Relaxed structures from a DFT study of interstitial H at the ⟨100⟩ edge dislocation in W (Im-3m)

They can include metastable forms and reference structures, such as a clean host or a free molecule. Learned potentials proposed many of the starting structures, and made any amorphous part.

The defect in the dipole's cell (HW588), relaxed in PBEsol with the first 384 atoms held:
589
Lattice="33.445 0 0 0.0809 31.2054 2.2307 0 0 8.9226" pbc="T T T"
W 2.45 0.112 2.232
W 5.795 0.27 2.232
W 12.425 0.322 2.232
W 9.115 0.389 2.233
W 30.802 2.045 2.232
W 0.664 2.185 2.232
W 3.999 2.333 2.232
W 14.274 2.309 2.232
W 7.396 2.539 2.232
W 10.779 2.627 2.232
W 19.402 4.161 2.232
W 29.096 4.163 2.231
W 16.137 4.323 2.232
W 32.348 4.284 2.231
W 2.171 4.414 2.232
W 12.809 4.541 2.233
W 5.481 4.56 2.232
W 8.957 4.834 2.232
W 21.084 6.326 2.231
W 24.266 6.288 2.231
W 27.449 6.329 2.231
W 17.896 6.437 2.232
W 30.641 6.422 2.231
W 0.392 6.541 2.232
W 14.69 6.59 2.232
W 3.595 6.667 2.232
W 11.393 6.681 2.233
W 6.807 6.814 2.232
W 22.718 8.534 2.231
W 25.854 8.534 2.232
W 19.59 8.608 2.232
W 28.993 8.598 2.231
W 16.487 8.743 2.232
W 32.126 8.707 2.232
W 1.792 8.837 2.232
W 13.454 8.913 2.232
W 4.85 8.987 2.232
W 7.802 9.185 2.233
W 10.563 9.183 2.232
W 21.205 10.814 2.231
W 24.3 10.77 2.231
W 27.401 10.803 2.231
W 18.135 10.932 2.232
W 30.495 10.9 2.231
W 0.12 11.032 2.232
W 15.109 11.109 2.232
W 3.159 11.185 2.232
W 12.132 11.34 2.232
W 6.156 11.366 2.233
W 9.147 11.52 2.232
W 22.769 13.034 2.231
W 25.846 13.027 2.231
W 19.71 13.134 2.232
W 28.918 13.105 2.231
W 31.969 13.237 2.232
W 16.683 13.304 2.232
W 1.557 13.392 2.232
W 13.679 13.516 2.232
W 4.576 13.559 2.232
W 7.603 13.698 2.233
W 10.657 13.694 2.232
W 30.408 15.446 2.232
W 18.22 15.505 2.232
W 33.437 15.603 2.232
W 15.21 15.702 2.232
W 3.022 15.76 2.233
W 6.063 15.893 2.233
W 9.124 15.944 2.233
W 12.184 15.875 2.233
W 31.872 17.814 2.232
W 1.46 17.969 2.232
W 4.512 18.101 2.233
W 13.72 18.072 2.232
W 7.584 18.179 2.233
W 10.661 18.172 2.233
W 33.31 20.174 2.232
W 2.935 20.306 2.233
W 6.028 20.403 2.233
W 9.13 20.437 2.233
W 12.224 20.392 2.233
W 1.303 22.499 2.233
W 4.436 22.608 2.233
W 7.576 22.673 2.232
W 10.712 22.672 2.233
W 2.789 24.784 2.233
W 5.981 24.877 2.233
W 9.164 24.918 2.233
W 12.345 24.88 2.233
W 1.082 26.922 2.233
W 4.334 27.044 2.233
W 7.571 27.131 2.233
W 10.794 27.138 2.233
W 2.628 29.161 2.232
W 5.926 29.295 2.233
W 12.462 29.318 2.232
W 9.198 29.371 2.233
W 0.782 0.036 4.463
W 4.119 0.189 4.463
W 14.101 0.205 4.463
W 7.46 0.346 4.463
W 10.766 0.388 4.463
W 32.454 2.115 4.462
W 15.971 2.182 4.463
W 2.324 2.257 4.463
W 5.684 2.424 4.463
W 12.457 2.529 4.462
W 9.075 2.605 4.463
W 27.475 4.113 4.462
W 17.77 4.238 4.462
W 30.719 4.221 4.462
W 0.532 4.348 4.462
W 14.488 4.428 4.463
W 3.808 4.481 4.462
W 7.179 4.674 4.463
W 10.594 4.912 4.462
W 22.674 6.297 4.462
W 25.855 6.3 4.462
W 19.489 6.374 4.462
W 29.042 6.37 4.462
W 16.29 6.512 4.463
W 32.237 6.48 4.462
W 1.988 6.603 4.462
W 5.187 6.731 4.463
W 13.061 6.655 4.463
W 8.479 6.904 4.462
W 24.284 8.525 4.462
W 21.151 8.563 4.462
W 27.423 8.559 4.462
W 30.56 8.65 4.462
W 18.032 8.67 4.462
W 0.24 8.77 4.463
W 14.951 8.826 4.463
W 3.329 8.908 4.463
W 11.968 9.009 4.462
W 6.335 9.067 4.464
W 9.197 9.36 4.463
W 22.75 10.782 4.462
W 25.85 10.777 4.462
W 28.95 10.845 4.462
W 19.666 10.865 4.462
W 16.614 11.014 4.463
W 32.033 10.962 4.462
W 1.644 11.107 4.463
W 13.614 11.212 4.463
W 4.661 11.273 4.463
W 7.637 11.475 4.463
W 10.658 11.481 4.463
W 24.307 13.019 4.462
W 21.236 13.073 4.462
W 27.384 13.057 4.462
W 18.192 13.211 4.462
W 30.446 13.166 4.462
W 0.043 13.313 4.463
W 15.179 13.408 4.463
W 3.068 13.475 4.463
W 6.085 13.639 4.463
W 12.176 13.619 4.463
W 9.13 13.722 4.463
W 28.889 15.375 4.462
W 31.923 15.524 4.463
W 16.715 15.603 4.463
W 1.507 15.683 4.463
W 4.54 15.831 4.463
W 13.7 15.797 4.463
W 7.59 15.933 4.464
W 10.656 15.926 4.463
W 33.387 17.894 4.463
W 2.984 18.04 4.463
W 12.194 18.133 4.463
W 6.046 18.15 4.464
W 9.123 18.187 4.464
W 1.396 20.244 4.463
W 4.48 20.361 4.463
W 7.579 20.429 4.463
W 10.68 20.424 4.464
W 2.869 22.557 4.463
W 6.007 22.647 4.463
W 12.279 22.643 4.463
W 9.146 22.681 4.463
W 1.193 24.726 4.463
W 4.387 24.836 4.464
W 7.574 24.906 4.463
W 10.756 24.91 4.463
W 2.711 26.986 4.463
W 5.955 27.093 4.463
W 9.185 27.148 4.463
W 12.408 27.104 4.463
W 0.975 29.091 4.463
W 4.28 29.231 4.463
W 7.566 29.345 4.463
W 10.829 29.363 4.463
W 32.647 31.17 4.463
W 2.45 0.112 6.693
W 5.795 0.27 6.694
W 12.425 0.322 6.694
W 9.115 0.389 6.694
W 30.802 2.045 6.693
W 0.664 2.185 6.693
W 3.999 2.333 6.693
W 14.274 2.309 6.694
W 7.396 2.539 6.694
W 10.779 2.627 6.694
W 19.402 4.161 6.693
W 29.096 4.163 6.693
W 16.137 4.323 6.693
W 32.348 4.284 6.693
W 2.171 4.414 6.693
W 12.809 4.541 6.694
W 5.481 4.56 6.694
W 8.957 4.834 6.694
W 21.084 6.326 6.693
W 24.266 6.288 6.693
W 27.449 6.329 6.693
W 17.896 6.437 6.693
W 30.641 6.422 6.693
W 0.392 6.541 6.693
W 14.69 6.59 6.693
W 3.595 6.667 6.693
W 11.393 6.681 6.694
W 6.807 6.814 6.693
W 22.718 8.534 6.693
W 25.854 8.534 6.693
W 19.59 8.608 6.693
W 28.993 8.598 6.693
W 16.487 8.743 6.693
W 32.126 8.707 6.693
W 1.792 8.837 6.693
W 13.454 8.913 6.693
W 4.85 8.987 6.694
W 7.802 9.185 6.694
W 10.563 9.183 6.694
W 21.205 10.814 6.693
W 24.3 10.77 6.692
W 27.401 10.803 6.693
W 18.135 10.932 6.693
W 30.495 10.9 6.693
W 0.12 11.032 6.693
W 15.109 11.109 6.693
W 3.159 11.185 6.693
W 12.132 11.34 6.693
W 6.156 11.366 6.694
W 9.147 11.52 6.694
W 22.769 13.034 6.693
W 25.846 13.027 6.693
W 19.71 13.134 6.693
W 28.918 13.105 6.693
W 31.969 13.237 6.693
W 16.683 13.304 6.693
W 1.557 13.392 6.693
W 13.679 13.516 6.694
W 4.576 13.559 6.694
W 7.603 13.698 6.694
W 10.657 13.694 6.694
W 30.408 15.446 6.693
W 18.22 15.505 6.693
W 33.437 15.603 6.694
W 15.21 15.702 6.693
W 3.022 15.76 6.694
W 6.063 15.893 6.694
W 9.124 15.944 6.694
W 12.184 15.875 6.694
W 31.872 17.814 6.693
W 1.46 17.969 6.694
W 4.512 18.101 6.694
W 13.72 18.072 6.694
W 7.584 18.179 6.694
W 10.661 18.172 6.694
W 33.31 20.174 6.694
W 2.935 20.306 6.694
W 6.028 20.403 6.694
W 9.13 20.437 6.694
W 12.224 20.392 6.694
W 1.303 22.499 6.694
W 4.436 22.608 6.694
W 7.576 22.673 6.694
W 10.712 22.672 6.694
W 2.789 24.784 6.694
W 5.981 24.877 6.694
W 9.164 24.918 6.694
W 12.345 24.88 6.694
W 1.082 26.922 6.694
W 4.334 27.044 6.694
W 7.571 27.131 6.694
W 10.794 27.138 6.694
W 2.628 29.161 6.694
W 5.926 29.295 6.694
W 12.462 29.318 6.694
W 9.198 29.371 6.694
W 0.782 0.036 8.924
W 4.119 0.189 8.924
W 14.101 0.205 8.925
W 7.46 0.346 8.925
W 10.766 0.388 8.925
W 32.454 2.115 8.924
W 15.971 2.182 8.924
W 2.324 2.257 8.924
W 5.684 2.424 8.925
W 12.457 2.529 8.924
W 9.075 2.605 8.925
W 27.475 4.113 8.924
W 17.77 4.238 8.924
W 30.719 4.221 8.924
W 0.532 4.348 8.924
W 14.488 4.428 8.925
W 3.808 4.481 8.924
W 7.179 4.674 8.924
W 10.594 4.912 8.924
W 22.674 6.297 8.924
W 25.855 6.3 8.924
W 19.489 6.374 8.924
W 29.042 6.37 8.923
W 16.29 6.512 8.924
W 32.237 6.48 8.924
W 1.988 6.603 8.924
W 5.187 6.731 8.925
W 13.061 6.655 8.925
W 8.479 6.904 8.924
W 24.284 8.525 8.924
W 21.151 8.563 8.924
W 27.423 8.559 8.924
W 30.56 8.65 8.924
W 18.032 8.67 8.924
W 0.24 8.77 8.924
W 14.951 8.826 8.924
W 3.329 8.908 8.924
W 11.968 9.009 8.924
W 6.335 9.067 8.925
W 9.196 9.36 8.925
W 22.75 10.782 8.924
W 25.85 10.777 8.924
W 28.95 10.845 8.924
W 19.666 10.865 8.924
W 16.614 11.014 8.925
W 32.033 10.962 8.924
W 1.644 11.107 8.925
W 13.614 11.212 8.924
W 4.661 11.273 8.925
W 7.637 11.475 8.925
W 10.658 11.481 8.925
W 24.307 13.019 8.924
W 21.236 13.073 8.924
W 27.384 13.057 8.924
W 18.192 13.211 8.924
W 30.446 13.166 8.924
W 0.043 13.313 8.925
W 15.179 13.408 8.924
W 3.068 13.475 8.924
W 6.085 13.639 8.925
W 12.176 13.619 8.925
W 9.13 13.722 8.925
W 28.889 15.375 8.924
W 31.923 15.524 8.924
W 16.715 15.603 8.924
W 1.507 15.683 8.924
W 4.54 15.831 8.924
W 13.7 15.797 8.924
W 7.59 15.933 8.924
W 10.656 15.926 8.924
W 33.387 17.894 8.923
W 2.984 18.04 8.924
W 12.194 18.133 8.924
W 6.046 18.15 8.924
W 9.123 18.187 8.924
W 1.396 20.244 8.924
W 4.48 20.361 8.924
W 7.579 20.429 8.924
W 10.68 20.424 8.924
W 2.869 22.557 8.924
W 6.007 22.647 8.924
W 12.279 22.643 8.924
W 9.146 22.681 8.924
W 1.193 24.726 8.924
W 4.387 24.836 8.924
W 7.574 24.906 8.924
W 10.756 24.91 8.924
W 2.711 26.986 8.924
W 5.955 27.093 8.924
W 9.185 27.148 8.924
W 12.408 27.104 8.924
W 0.975 29.091 8.924
W 4.28 29.231 8.924
W 7.566 29.345 8.924
W 10.829 29.363 8.924
W 32.647 31.17 8.924
W 15.822 0.063 2.232
W 24.234 1.837 2.232
W 20.968 1.895 2.232
W 27.503 1.909 2.232
W 17.656 2.071 2.232
W 22.637 4.07 2.232
W 25.86 4.075 2.231
W 21.246 15.33 2.231
W 24.307 15.262 2.231
W 27.367 15.314 2.231
W 22.774 17.512 2.231
W 25.828 17.51 2.231
W 28.854 17.648 2.232
W 19.75 17.686 2.231
W 16.746 17.901 2.231
W 24.284 19.687 2.232
W 27.274 19.843 2.232
W 21.295 19.857 2.231
W 30.271 20.021 2.232
W 18.317 20.092 2.231
W 15.292 20.274 2.231
W 22.859 22.005 2.228
W 25.628 22.026 2.229
W 28.582 22.219 2.233
W 19.968 22.282 2.23
W 31.639 22.37 2.232
W 16.938 22.461 2.231
W 13.838 22.599 2.232
W 26.634 24.391 2.233
W 21.979 24.473 2.181
W 29.837 24.54 2.233
W 18.732 24.611 2.23
W 33.038 24.666 2.233
W 15.533 24.77 2.231
W 24.482 26.385 2.223
W 27.955 26.646 2.233
W 20.616 26.655 2.222
W 31.259 26.793 2.233
W 17.298 26.883 2.232
W 14.029 27.046 2.232
W 22.638 28.594 2.23
W 26.028 28.666 2.234
W 19.163 28.9 2.232
W 29.431 28.875 2.232
W 32.765 29.022 2.232
W 15.775 29.138 2.232
W 24.312 30.817 2.232
W 20.999 30.9 2.228
W 27.633 30.935 2.232
W 17.608 31.144 2.231
W 30.979 31.095 2.232
H 23.503 25.096 3.356
W 22.603 1.848 4.463
W 25.864 1.86 4.462
W 19.317 1.973 4.463
W 29.149 1.974 4.463
W 21.022 4.105 4.462
W 24.247 4.06 4.462
W 22.774 15.28 4.462
W 25.84 15.273 4.462
W 19.73 15.408 4.462
W 24.3 17.485 4.462
W 21.255 17.585 4.462
W 27.344 17.568 4.462
W 30.362 17.732 4.463
W 18.25 17.796 4.462
W 15.237 17.995 4.462
W 22.776 19.724 4.461
W 25.793 19.735 4.461
W 28.77 19.933 4.463
W 19.813 19.987 4.461
W 31.786 20.1 4.463
W 16.812 20.19 4.462
W 13.762 20.341 4.463
W 24.238 21.861 4.46
W 27.098 22.14 4.462
W 21.458 22.173 4.462
W 30.102 22.298 4.463
W 18.473 22.374 4.461
W 33.19 22.437 4.463
W 15.396 22.537 4.462
W 24.993 24.312 4.51
W 20.354 24.523 4.46
W 28.249 24.474 4.464
W 31.443 24.604 4.464
W 17.141 24.694 4.462
W 13.94 24.834 4.462
W 22.586 26.418 4.485
W 26.285 26.54 4.47
W 29.624 26.727 4.464
W 18.964 26.774 4.462
W 32.899 26.859 4.463
W 15.665 26.969 4.462
W 24.331 28.59 4.461
W 20.937 28.72 4.46
W 27.748 28.786 4.462
W 17.466 29.024 4.463
W 31.105 28.951 4.463
W 14.113 29.237 4.463
W 22.66 30.83 4.462
W 25.965 30.856 4.465
W 19.321 31.013 4.463
W 29.31 31.018 4.463
W 15.821 0.064 6.693
W 24.233 1.836 6.692
W 20.968 1.895 6.693
W 27.504 1.91 6.693
W 17.656 2.07 6.693
W 22.637 4.07 6.693
W 25.86 4.075 6.693
W 21.246 15.33 6.693
W 24.306 15.262 6.693
W 27.367 15.314 6.693
W 22.774 17.512 6.692
W 25.827 17.51 6.692
W 28.853 17.648 6.693
W 19.751 17.688 6.692
W 16.746 17.901 6.693
W 24.285 19.689 6.692
W 27.274 19.842 6.693
W 21.297 19.859 6.691
W 30.271 20.021 6.693
W 18.318 20.093 6.692
W 15.292 20.274 6.693
W 22.867 22.013 6.69
W 25.631 22.025 6.695
W 28.582 22.219 6.695
W 19.972 22.283 6.69
W 31.639 22.369 6.694
W 16.939 22.461 6.692
W 13.838 22.599 6.693
W 26.631 24.396 6.702
W 22.015 24.484 6.705
W 29.839 24.539 6.695
W 18.734 24.612 6.69
W 33.039 24.666 6.694
W 15.533 24.77 6.693
W 24.378 26.354 6.681
W 27.959 26.648 6.697
W 20.636 26.651 6.698
W 31.259 26.793 6.695
W 17.3 26.883 6.692
W 14.029 27.046 6.693
W 22.634 28.601 6.699
W 26.012 28.651 6.691
W 19.167 28.898 6.693
W 29.432 28.876 6.694
W 32.765 29.022 6.693
W 15.775 29.138 6.693
W 24.312 30.817 6.692
W 20.999 30.9 6.696
W 27.629 30.931 6.694
W 17.609 31.143 6.693
W 30.979 31.096 6.694
W 22.602 1.848 8.923
W 25.864 1.859 8.924
W 19.317 1.973 8.923
W 29.149 1.975 8.924
W 21.022 4.105 8.924
W 24.246 4.06 8.923
W 22.774 15.279 8.923
W 25.84 15.273 8.923
W 19.73 15.408 8.923
W 24.301 17.485 8.923
W 21.255 17.584 8.923
W 27.344 17.569 8.923
W 30.362 17.732 8.924
W 18.25 17.796 8.923
W 15.237 17.995 8.924
W 22.774 19.724 8.923
W 25.792 19.736 8.924
W 28.769 19.934 8.924
W 19.813 19.985 8.922
W 31.786 20.1 8.924
W 16.813 20.19 8.923
W 13.762 20.341 8.924
W 24.232 21.858 8.923
W 27.096 22.14 8.925
W 21.455 22.176 8.919
W 30.102 22.299 8.925
W 18.472 22.374 8.922
W 33.19 22.437 8.924
W 15.395 22.536 8.923
W 24.954 24.315 8.919
W 20.353 24.531 8.915
W 28.247 24.476 8.927
W 31.443 24.604 8.925
W 17.136 24.693 8.922
W 13.94 24.834 8.923
W 22.773 26.331 8.933
W 26.249 26.533 8.922
W 29.622 26.727 8.925
W 18.949 26.776 8.921
W 32.898 26.859 8.925
W 15.664 26.969 8.923
W 24.342 28.596 8.924
W 20.96 28.693 8.926
W 27.742 28.782 8.924
W 17.464 29.026 8.923
W 31.105 28.951 8.925
W 14.114 29.237 8.924
W 22.661 30.828 8.925
W 25.966 30.857 8.922
W 19.325 31.008 8.923
W 29.308 31.017 8.924
